Relaxed point defects in LaBiO3 (R3c)

Each is one defect in a periodic cell, named by the atoms that it adds and removes. Nearby atoms may have rearranged, and its site needn't be the most stable one. Unless it was free, the lattice is the bulk crystal's, which may come from another functional.

One interstitial Ni atom (Bi12La12NiO36, charge -1, atomic moments summing to 0.8 μB), loosely relaxed in r2SCAN:
61
Lattice="-3.1715 1.8311 -9.8322 -6.343 -7.3243 -4.9161 -9.5145 5.4932 0" pbc="T T T"
O -13.652 -1.392 -12.972
O -17.368 -0.043 -12.943
O -10.399 -4.023 -12.823
La -15.901 -1.791 -12.318
La -9.566 -1.847 -12.314
Bi -9.523 -5.48 -11.458
Bi -6.383 -0.054 -11.47
Bi -12.695 -0.006 -11.525
O -11.288 -1.791 -10.579
O -11.746 2.234 -10.577
O -8.668 -3.305 -10.472
O -8.801 -0.328 -10.532
O -14.381 3.627 -10.52
O -15.093 -0.314 -10.449
La -12.64 -3.61 -9.968
La -9.55 1.834 -9.889
La -6.352 -3.592 -9.716
Bi -6.436 3.684 -9.075
Bi -15.804 -1.822 -9.01
Bi -9.437 -1.803 -9.011
Bi -12.681 3.663 -9.026
O -7.291 -1.848 -8.36
O -13.882 1.76 -8.283
O -11.045 -3.801 -8.134
O -13.426 -2.162 -8.108
O -4.038 0.439 -8.073
O -10.295 0.414 -7.981
O -7.8 1.933 -8.03
O -10.358 3.336 -7.997
O -7.228 -5.131 -7.902
La -6.333 0.08 -7.513
La -12.594 -0.022 -7.445
Ni -5.014 -2.57 -6.996
Bi -9.478 1.889 -6.543
Bi -6.612 -4.245 -6.021
O -8.972 -3.929 -5.735
O -5.313 -1.247 -5.681
O -14.29 -0.185 -5.677
O -11.786 -1.464 -5.586
O -8.013 0.004 -5.626
O -5.532 1.539 -5.577
O -8.613 4.093 -5.574
O -11.801 1.444 -5.528
O -11.173 5.44 -5.506
La -9.522 -1.765 -5.027
La -12.637 3.65 -4.933
Bi -6.362 0.076 -4.163
Bi -12.621 -0.026 -4.1
O -7.872 -1.921 -3.205
O -10.354 -0.303 -3.188
O -7.254 2.2 -3.189
O -4.081 -3.309 -3.1
O -4.035 -0.384 -3.091
O -11.019 3.627 -3.061
La -3.274 1.782 -2.584
La -9.528 1.846 -2.523
Bi -6.387 3.653 -1.72
O -8.673 3.404 -0.801
O -4.922 1.74 -0.707
O -2.363 0.393 -0.633
La -9.554 5.448 -0.038

One interstitial Ni atom (Bi12La12NiO36, charge +1, atomic moments summing to 0.9 μB), loosely relaxed in r2SCAN:
61
Lattice="-3.1715 1.8311 -9.8322 -6.343 -7.3243 -4.9161 -9.5145 5.4932 0" pbc="T T T"
Bi -12.749 -3.625 -13.973
O -13.594 -1.433 -12.953
O -17.359 -0.078 -12.981
O -10.288 -3.917 -12.943
La -15.876 -1.812 -12.336
La -9.515 -1.779 -12.251
Bi -9.518 -5.454 -11.518
Bi -6.315 -0.062 -11.474
Bi -12.732 0.031 -11.505
O -11.754 2.221 -10.591
O -14.36 3.579 -10.618
O -15.086 -0.342 -10.484
O -8.628 -3.276 -10.413
O -11.163 -1.776 -10.373
O -8.635 -0.357 -10.406
La -12.675 -3.602 -9.921
La -9.511 1.802 -9.909
La -15.839 1.85 -9.848
Bi -12.613 3.636 -9.144
Bi -9.478 -1.837 -8.958
O -13.952 1.713 -8.263
O -11.013 -3.713 -8.08
O -13.499 -2.22 -8.058
O -4.098 0.461 -8.064
O -10.4 3.342 -8.059
O -6.891 -2.057 -8.045
O -10.366 0.389 -8.019
O -7.881 1.945 -8.032
O -7.242 -5.093 -7.919
La -12.643 -0.068 -7.473
La -6.397 0.184 -7.477
Ni -5.184 -2.488 -7.195
Bi -9.578 1.887 -6.577
Bi -6.637 -4.159 -6.131
O -8.879 -3.935 -5.666
O -5.352 -1.307 -5.699
O -14.443 -0.146 -5.669
O -11.837 -1.453 -5.575
O -8.067 0.043 -5.57
O -11.939 1.467 -5.586
O -5.551 1.557 -5.586
O -8.66 4.054 -5.556
O -11.217 5.481 -5.54
La -9.557 -1.757 -4.984
La -12.655 3.693 -4.928
Bi -12.715 -0.014 -4.127
Bi -6.373 0.081 -4.147
Bi -9.507 5.478 -4.106
O -7.187 2.168 -3.172
O -4.056 -3.282 -3.073
O -7.862 -1.865 -3.124
O -4.016 -0.388 -3.088
O -10.411 -0.342 -3.142
O -10.979 3.621 -3.129
La -9.517 1.823 -2.612
La -3.281 1.773 -2.591
Bi -6.351 3.634 -1.683
O -8.684 3.303 -0.79
O -2.24 0.511 -0.684
O -4.877 1.743 -0.706
La -9.542 5.374 -0.061

One interstitial Ni atom (Bi12La12NiO36, charge +3, atomic moments summing to 1 μB), loosely relaxed in r2SCAN:
61
Lattice="-3.1715 1.8311 -9.8322 -6.343 -7.3243 -4.9161 -9.5145 5.4932 0" pbc="T T T"
Bi -12.782 -3.493 -14.051
O -17.266 0.062 -13.076
O -13.568 -1.436 -12.986
O -10.289 -3.845 -12.91
La -15.851 -1.776 -12.32
La -9.482 -1.732 -12.18
Bi -9.568 -5.378 -11.521
Bi -12.747 0.071 -11.463
Bi -6.296 -0.08 -11.317
O -11.733 5.038 -10.562
O -15.011 -0.32 -10.469
O -11.769 2.173 -10.538
O -14.339 3.674 -10.489
O -8.703 -3.281 -10.351
O -11.166 -1.725 -10.285
O -8.531 -0.42 -10.279
La -12.673 -3.645 -9.993
La -9.48 1.739 -9.935
La -15.865 1.862 -9.915
Bi -12.523 3.6 -9.067
Bi -15.815 -1.801 -9.001
Bi -9.555 -1.884 -8.881
O -13.99 1.679 -8.378
O -7.393 -5.076 -8.155
O -11.047 -3.7 -8.165
O -13.52 -2.344 -8.105
O -4.104 0.492 -8.072
O -10.247 3.373 -8.147
O -10.396 0.414 -8.034
O -7.828 1.877 -7.943
O -6.538 -2.388 -7.729
La -12.68 -0.133 -7.634
La -6.334 0.024 -7.396
Ni -4.863 -2.824 -6.944
Bi -9.525 1.939 -6.644
Bi -6.97 -4.326 -6.239
O -12.81 1.921 -6.135
O -9.067 -3.768 -5.774
O -14.561 -0.33 -5.823
O -5.197 -1.511 -5.731
O -11.832 -1.227 -5.654
O -7.999 0.054 -5.56
O -5.42 1.468 -5.554
O -8.659 4.036 -5.58
O -11.165 5.542 -5.548
La -9.603 -1.62 -4.93
La -12.545 3.788 -4.774
Bi -13.034 -0.07 -4.258
Bi -6.406 0.069 -4.046
O -7.815 -1.763 -3.062
O -10.484 -0.329 -3.052
O -7.13 2.055 -3.135
O -4.091 -0.451 -2.967
O -10.913 3.682 -2.978
O -3.939 -3.327 -2.837
La -3.376 1.753 -2.76
La -9.543 1.801 -2.531
Bi -6.335 3.595 -1.699
O -1.937 1.004 -0.871
O -4.848 1.665 -0.778
La -9.581 5.268 -0.123
